Relaxed point defects in YInS3 (Pnma)

Each is one defect in a periodic cell, named by the atoms that it adds and removes. Nearby atoms may have rearranged, and its site needn't be the most stable one. Unless it was free, the lattice is the bulk crystal's, which may come from another functional.

One In vacancy (In15S48Y16, net moment 1 μB), relaxed in r2SCAN:
79
Lattice="7.9494 -7.5475 0 7.9494 7.5475 0 15.8989 0 14.0448" pbc="T T T"
S 13.161 -2.946 0.633
In 9.51 4.755 0.64
In 9.621 -2.915 0.737
In 9.502 0.915 0.653
S 13.256 0.955 0.718
S 5.461 -3.026 0.791
S 5.169 0.81 0.822
S 15.846 -1.073 1.605
S 8.036 2.796 1.613
S 8.139 -1.041 1.702
S 8.503 -5.068 1.826
S 10.111 -6.216 2.521
Y 13.203 -0.989 2.737
Y 13.227 -4.731 2.755
Y 5.516 -1.08 2.761
Y 13.02 2.745 2.823
S 10.928 -2.781 2.941
S 10.814 0.962 2.892
S 10.806 4.754 2.853
S 14.783 -2.863 4.15
Y 17.03 -0.897 4.141
S 6.907 0.934 4.153
S 14.718 0.911 4.162
S 14.823 4.586 4.188
Y 9.296 -0.927 4.315
Y 9.195 2.853 4.264
Y 17.071 2.888 4.45
S 19.959 -0.849 5.154
S 11.994 -4.76 5.319
S 12.014 -0.944 5.399
S 11.969 2.837 5.405
S 17.172 -2.787 6.277
S 17.16 0.916 6.325
In 21.388 0.929 6.34
S 9.225 0.957 6.347
In 13.392 4.746 6.342
In 13.453 -2.86 6.351
In 13.46 0.936 6.395
S 17.19 4.767 6.433
S 14.661 -4.732 7.701
In 18.31 -4.717 7.71
S 14.664 -0.97 7.726
S 22.596 -0.973 7.674
In 10.444 -0.926 7.746
In 18.295 -0.949 7.7
S 14.668 2.823 7.701
In 18.37 2.808 7.737
S 19.809 -2.835 8.6
S 19.811 0.902 8.654
S 11.879 0.953 8.691
S 19.861 4.702 8.673
Y 14.683 -2.851 9.788
Y 22.703 -2.859 9.769
Y 14.726 0.919 9.776
Y 22.639 0.915 9.758
S 17.017 -4.775 9.921
S 17.035 -0.974 9.914
S 24.98 -0.942 9.931
S 17.054 2.833 9.924
S 21.046 -4.719 11.126
S 21.071 -0.992 11.119
S 21.025 2.757 11.158
S 21.062 6.602 11.206
Y 18.681 -2.876 11.28
Y 26.655 0.927 11.321
Y 18.724 4.735 11.271
Y 18.616 0.883 11.433
S 15.922 0.949 12.327
S 23.791 4.663 12.364
S 23.851 -2.86 12.478
S 23.759 0.878 12.451
In 22.387 -4.815 13.294
S 18.704 -1.129 13.259
S 26.609 2.778 13.345
S 18.721 2.958 13.279
In 22.282 -1.01 13.366
S 26.63 -0.938 13.38
In 22.358 2.78 13.364
In 22.524 6.642 13.39
